Relaxed point defects in Cu3VO4 (I-42m)

Each is one defect in a periodic cell, named by the atoms that it adds and removes. Nearby atoms may have rearranged, and its site needn't be the most stable one. Unless it was free, the lattice is the bulk crystal's, which may come from another functional.

V in place of one O atom (Cu30O39V11, charge +2, atomic moments summing to 0.9 μB), loosely relaxed in r2SCAN:
80
Lattice="-4.5339 0 8.9303 -9.0679 4.5339 0 -6.8009 -6.8009 -4.4651" pbc="T T T"
O -10.134 -3.425 -3.393
O -8.098 -5.538 -3.267
V -16.063 -2.418 -2.659
Cu -11.454 -4.436 -2.173
Cu -11.465 -0.055 -2.221
Cu -9.064 -2.405 -2.061
Cu -6.341 -4.633 -1.807
Cu -13.706 -1.839 -1.803
O -12.526 1.238 -1.095
O -7.632 -3.314 -0.986
O -12.408 -3.127 -0.985
O -10.304 -1.197 -0.962
O -7.797 1.158 -1.015
O -10.331 -5.604 -0.907
O -5.794 -1.231 -0.843
Cu -4.489 0.112 -0.506
V -11.437 2.252 -0.204
Cu -9.108 -4.219 -0.008
Cu -13.796 -0.199 0.048
V -6.895 2.238 0.038
V -11.35 -2.175 0.076
V -15.682 -2.115 0.075
Cu -8.9 -0.169 0.052
V -6.727 -2.317 0.181
O -3.298 -1.214 0.845
O -16.907 -1.068 0.844
O -10.433 1.223 0.784
O -14.726 -3.338 0.939
O -5.808 1.305 1.028
O -10.42 -3.263 1.121
O -12.347 -1.153 1.12
O -8.002 3.2 1.081
O -5.688 -3.317 1.195
O -7.724 -1.286 1.203
Cu -17.736 -2.274 2.13
Cu -9.126 1.486 2.086
Cu -13.794 -2.21 2.232
Cu -15.769 -0.353 2.241
Cu -3.041 0.062 2.17
Cu -11.565 -4.422 2.345
Cu -9.052 -2.311 2.275
Cu -4.39 -2.176 2.278
Cu -11.246 0.045 2.322
Cu -6.401 -0.01 2.309
O -9.934 3.664 3.342
O -10.016 -5.581 3.362
O -7.962 0.935 3.43
O -17.184 -3.59 3.479
O -8.008 -3.648 3.453
O -10.128 -1.123 3.51
O -12.582 -3.35 3.598
O -5.547 -1.129 3.64
O -14.541 -0.979 3.64
O -12.571 1.032 3.586
Cu -11.224 2.372 3.829
Cu -15.912 -2.289 4.176
Cu -6.857 -2.399 4.415
V -9.1 -0.023 4.429
Cu -6.71 2.184 4.363
V -9.036 -4.628 4.486
V -4.493 0.009 4.51
V -13.562 -4.402 4.601
V -13.556 0.051 4.675
Cu -11.302 -2.218 4.893
O -10.107 1.131 5.325
O -8.05 -1.053 5.419
O -10.054 -3.6 5.499
O -17.128 -1.158 5.507
O -5.518 1.007 5.549
O -12.441 3.597 5.464
O -12.581 -0.976 5.711
O -14.625 1.032 5.658
Cu -7.083 0.134 6.645
Cu -13.341 2.273 6.614
Cu -9.101 2.29 6.577
Cu -9.222 -2.122 6.652
Cu -11.022 0.021 6.652
O -5.885 -1.287 7.679
Cu -4.561 -0.031 7.926
O -7.769 1.463 7.953

V in place of one Cu atom (Cu29O40V11, charge +4), loosely relaxed in r2SCAN:
80
Lattice="-4.5339 0 8.9303 -9.0679 4.5339 0 -6.8009 -6.8009 -4.4651" pbc="T T T"
O -7.862 -5.725 -3.45
O -9.998 -3.554 -3.296
Cu -6.69 -4.668 -2.157
Cu -11.129 -0.024 -2.215
Cu -11.387 -4.505 -2.125
Cu -13.805 -2.261 -2.141
Cu -8.985 -2.213 -2.136
O -12.334 1.33 -1.165
O -10.243 -5.873 -1.117
O -7.732 1.248 -1.068
O -7.827 -3.423 -0.979
O -12.485 -3.307 -0.974
O -5.853 -1.352 -0.957
O -10.404 -1.353 -0.93
O -14.74 -1.14 -0.75
Cu -4.556 0.044 -0.484
Cu -9.038 -0.031 -0.424
Cu -9.227 -4.558 -0.019
V -11.359 2.239 -0.042
V -6.732 2.231 -0.016
V -11.427 -2.354 0.092
V -6.87 -2.365 0.07
Cu -13.37 0.212 0.143
V -9.036 4.482 0.073
V -15.837 -2.153 0.193
Cu -13.666 -4.528 0.337
O -3.358 -1.114 0.777
O -10.204 1.181 0.801
O -7.886 -1.258 0.976
O -7.918 3.358 0.974
O -10.382 -3.359 1.115
O -5.776 -3.268 1.114
O -12.357 -1.256 1.111
O -5.773 1.256 1.051
O -14.937 -3.289 1.195
O -16.925 -1.194 1.184
Cu -4.145 -2.296 2.111
Cu -11.368 0.351 2.108
Cu -11.731 -4.491 2.173
Cu -18.214 -2.321 2.24
Cu -8.999 -2.3 2.237
Cu -2.274 -0.412 2.219
Cu -6.837 -0.021 2.233
Cu -9.403 2.264 2.236
Cu -13.493 -2.413 2.275
Cu -15.761 0.001 2.341
O -5.457 -1.077 3.306
O -10.123 -0.947 3.293
O -8.086 1.114 3.32
O -8.157 -3.625 3.502
O -17.064 -3.471 3.512
O -14.626 -1.157 3.536
O -12.676 0.909 3.49
O -9.989 3.662 3.548
O -10.23 -5.741 3.605
O -12.442 -3.429 3.649
Cu -6.802 -2.302 3.989
Cu -11.367 2.288 4.025
V -9.076 0.043 4.309
V -4.475 -0.075 4.378
V -9.104 -4.581 4.607
V -13.499 -4.476 4.586
Cu -11.126 -2.064 4.641
V -13.675 -0.075 4.553
Cu -15.858 -2.28 4.691
O -7.957 -1.038 5.222
O -10.147 1.119 5.259
O -5.53 0.911 5.405
O -14.696 1.082 5.429
O -12.56 3.445 5.437
O -10.086 -3.513 5.583
O -17.148 -1.04 5.614
O -12.562 -0.974 5.584
Cu -7.211 0.196 6.53
Cu -9.065 -1.903 6.578
Cu -10.939 -0.004 6.631
Cu -9.236 2.086 6.72
Cu -13.672 2.244 6.698
O -5.591 -1.117 8.016
O -7.731 1.383 7.987

V in place of one Cu atom (Cu29O40V11, charge +2, atomic moments summing to 1.8 μB), loosely relaxed in r2SCAN:
80
Lattice="-4.5339 0 8.9303 -9.0679 4.5339 0 -6.8009 -6.8009 -4.4651" pbc="T T T"
O -7.939 -5.661 -3.547
O -9.957 -3.597 -3.398
Cu -11.456 0.065 -2.295
Cu -6.703 -4.726 -2.243
Cu -11.364 -4.425 -2.183
Cu -13.874 -2.231 -2.179
Cu -9.047 -2.307 -2.046
O -10.303 -5.855 -1.172
O -12.415 1.309 -1.081
O -7.747 -3.414 -0.99
O -12.472 -3.269 -1.018
O -10.43 -1.261 -1.044
O -5.84 -1.317 -0.973
O -7.756 1.161 -0.98
O -14.77 -1.132 -0.798
Cu -4.543 0.056 -0.528
Cu -9.158 -4.577 -0.193
Cu -9.024 -0.149 -0.178
Cu -13.753 -4.465 0.046
V -11.37 -2.326 0
V -6.74 2.229 0
V -11.404 2.266 -0.05
V -6.848 -2.317 0.066
V -15.833 -2.167 0.165
Cu -13.586 0.032 0.591
O -3.397 -1.119 0.813
O -10.25 1.181 0.78
O -10.336 -3.36 0.993
O -7.891 3.304 0.966
O -12.286 -1.287 1.087
O -7.884 -1.297 1.057
O -16.968 -1.23 1.134
O -5.773 1.255 1.06
O -14.901 -3.281 1.174
O -5.809 -3.217 1.165
Cu -11.5 -4.551 2.181
Cu -4.187 -2.288 2.199
Cu -2.26 -0.356 2.183
Cu -6.76 -0.052 2.226
Cu -11.363 0.375 2.162
Cu -9.39 2.274 2.176
Cu -18.171 -2.475 2.288
Cu -9.108 -2.402 2.283
Cu -13.672 -2.117 2.289
Cu -15.805 -0.104 2.304
O -10.126 -0.935 3.284
O -8.075 1.102 3.281
O -5.532 -1.12 3.376
O -10.164 -5.593 3.465
O -8.033 -3.533 3.489
O -12.536 -3.431 3.461
O -9.986 3.656 3.505
O -17.022 -3.433 3.597
O -12.653 0.911 3.581
O -14.696 -1.078 3.68
Cu -11.344 2.311 4.014
V -4.545 -0.025 4.333
V -9.073 0.06 4.293
V -13.519 -4.521 4.417
V -9.095 -4.498 4.487
Cu -11.206 -2.129 4.466
Cu -6.72 -2.313 4.722
V -13.622 -0.086 4.66
Cu -15.846 -2.309 4.939
O -8.029 -0.943 5.317
O -5.571 1.018 5.329
O -10.09 1.105 5.302
O -12.546 3.542 5.358
O -10.114 -3.489 5.506
O -17.219 -1.038 5.525
O -12.538 -1.084 5.623
O -14.519 1.05 5.681
Cu -9.04 -2.107 6.598
Cu -6.699 -0.056 6.62
Cu -11.057 0.042 6.628
Cu -9.353 2.224 6.731
Cu -13.219 2.341 6.715
O -7.736 1.322 7.827
O -5.716 -1.202 7.918
V -13.552 4.478 8.874

V in place of one Cu atom (Cu29O40V11, charge +3, atomic moments summing to 0.9 μB), loosely relaxed in r2SCAN:
80
Lattice="-4.5339 0 8.9303 -9.0679 4.5339 0 -6.8009 -6.8009 -4.4651" pbc="T T T"
O -7.932 -5.693 -3.414
O -10.023 -3.542 -3.263
Cu -6.696 -4.678 -2.17
Cu -13.798 -2.264 -2.161
Cu -11.113 -0.038 -2.221
Cu -11.415 -4.525 -2.108
Cu -8.966 -2.173 -2.15
O -12.335 1.323 -1.176
O -10.242 -5.873 -1.1
O -7.734 1.254 -1.079
O -7.837 -3.42 -0.982
O -12.493 -3.317 -0.951
O -5.857 -1.356 -0.966
O -10.409 -1.364 -0.925
O -14.741 -1.144 -0.769
Cu -4.573 0.05 -0.473
Cu -9.038 -0.031 -0.435
V -11.358 2.25 -0.067
Cu -9.218 -4.561 0
V -6.735 2.226 -0.014
V -11.431 -2.362 0.104
V -6.872 -2.364 0.064
Cu -13.375 0.206 0.122
V -9.064 4.495 0.082
V -15.832 -2.162 0.182
Cu -13.64 -4.548 0.395
O -3.365 -1.116 0.777
O -10.209 1.188 0.796
O -7.888 -1.249 0.963
O -5.771 1.242 1.043
O -7.905 3.32 0.974
O -10.388 -3.366 1.124
O -5.778 -3.27 1.108
O -12.361 -1.252 1.111
O -14.926 -3.289 1.191
O -16.92 -1.209 1.173
Cu -4.15 -2.297 2.108
Cu -11.366 0.346 2.109
Cu -11.679 -4.522 2.238
Cu -8.994 -2.284 2.23
Cu -2.271 -0.388 2.201
Cu -6.831 -0.034 2.243
Cu -9.391 2.276 2.213
Cu -13.476 -2.418 2.279
Cu -18.229 -2.328 2.252
Cu -15.762 -0.001 2.336
O -5.449 -1.077 3.312
O -10.113 -0.934 3.284
O -8.075 1.116 3.32
O -8.164 -3.626 3.489
O -17.065 -3.474 3.514
O -14.625 -1.159 3.522
O -12.674 0.911 3.485
O -9.985 3.661 3.531
O -10.231 -5.69 3.578
O -12.452 -3.423 3.672
Cu -6.799 -2.299 3.986
Cu -11.358 2.287 4.019
V -9.063 0.047 4.31
V -4.468 -0.083 4.392
V -13.674 -0.075 4.543
V -9.119 -4.577 4.596
V -13.528 -4.461 4.605
Cu -11.109 -2.064 4.612
Cu -15.857 -2.271 4.693
O -7.953 -1.026 5.235
O -10.14 1.121 5.259
O -5.509 0.902 5.435
O -14.696 1.076 5.42
O -12.545 3.429 5.436
O -10.083 -3.505 5.588
O -17.156 -1.037 5.605
O -12.544 -0.964 5.569
Cu -9.065 -1.907 6.578
Cu -10.941 -0.005 6.622
Cu -7.175 0.167 6.577
Cu -9.23 2.088 6.714
Cu -13.675 2.249 6.702
O -5.654 -1.116 7.973
O -7.744 1.392 7.997

One interstitial He atom (Cu6HeO8V2), relaxed in r2SCAN with the lattice free:
17
Lattice="2.456 -2.1839 -4.5387 0.2721 0.2721 -9.0774 5.1222 5.1222 -18.4316" pbc="T T T"
Cu 5.686 2.846 -25.174
V 5.212 5.212 -22.826
Cu 5.03 3.23 -20.636
O 3.806 3.806 -19.16
O 3.841 1.792 -17.173
He 4.384 4.384 -16.857
Cu 2.733 0.742 -15.956
O 3.922 3.922 -14.71
Cu 2.656 2.656 -14.219
O 3.975 1.385 -12.634
Cu 2.926 0.277 -11.418
O 1.563 1.563 -10.196
V 2.513 2.513 -9.067
O 1.595 -1.053 -7.932
O 1.066 1.066 -5.495
O 1.131 -0.861 -3.394
Cu 0.037 0.037 -0.553
